Zr4PtGa (P4/mcc)

The starting structure is a guess, made by putting other elements into a known structure and scaling its cell.

Method
We optimised the atoms and lattice with plane-wave r2SCAN in VASP, keeping the symmetry. We then ran the hybrid HSE06 (VASP) on the result. For comparison we relaxed it with PBEsol (GPAW) and the machine-learned potential PET-OMat-S.

Computing times, on virtual CPUs of a shared AMD EPYC server
Method | k-points | One run
r2SCAN (VASP) | 5×5×6 | not given
r2SCAN (GPAW) | 5×5×6 | 5.9 min on 8 CPUs
PBEsol (GPAW) | 5×5×6 | 2.8 min on 6 CPUs
r2SCAN-L (VASP) | 5×5×6 | not given
OFR2 (VASP) | 5×5×6 | not given
HSE06 (VASP) | 6×6×6 | not given
PET-OMat-S | n/a | under 1 s on 1 CPU
One run is the wall time to compute the 12-atom cell from scratch, at fixed geometry with those k-points, plus any analysis of its bands, orbitals and charges, which differs between methods. HSE06 (VASP) takes its exact exchange from every second k-point along each axis.

HSE06 tends to make a metal's bands too wide and its moments too large, so a GGA is often nearer to measurement. The density of states is a broadened average over interpolated bands, and can be 20% or more from the value at the Fermi level itself.

Structure
The crystal is tetragonal (P4/mcc). Its primitive cell in extended XYZ format, in Å:
12
Lattice="6.7 0 0 0 6.7 0 0 0 5.4516" pbc="T T T"
Ga 3.35 3.35 1.363
Ga 3.35 3.35 4.089
Zr 1.048 2.283 0
Zr 5.652 4.417 0
Zr 4.417 1.048 0
Zr 2.283 5.652 0
Zr 1.048 4.417 2.726
Zr 5.652 2.283 2.726
Zr 4.417 5.652 2.726
Zr 2.283 1.048 2.726
Pt 0 0 1.363
Pt 0 0 4.089

Properties
Property | r2SCAN | HSE06 | PBEsol | PET-OMat-S
Formation energy (eV/atom) | −0.674 | n/a | −0.622 | −0.626
Volume per atom (Å³) | 20.39 | n/a | 19.77 | 20.48
Bulk modulus (GPa) | n/a | n/a | n/a | 111
Density of states within 0.4 eV of E_F (states/eV per atom) | 1.13 | 0.90 | 1.21 | n/a
Highest phonon at Γ (cm⁻¹) | n/a | n/a | 233 | 207

It has no band gap in r2SCAN, and the states at the Fermi level are mainly Zr d. It has none in HSE06 either.

Stability
At 0 K, PBEsol finds no imaginary vibration at the zone centre.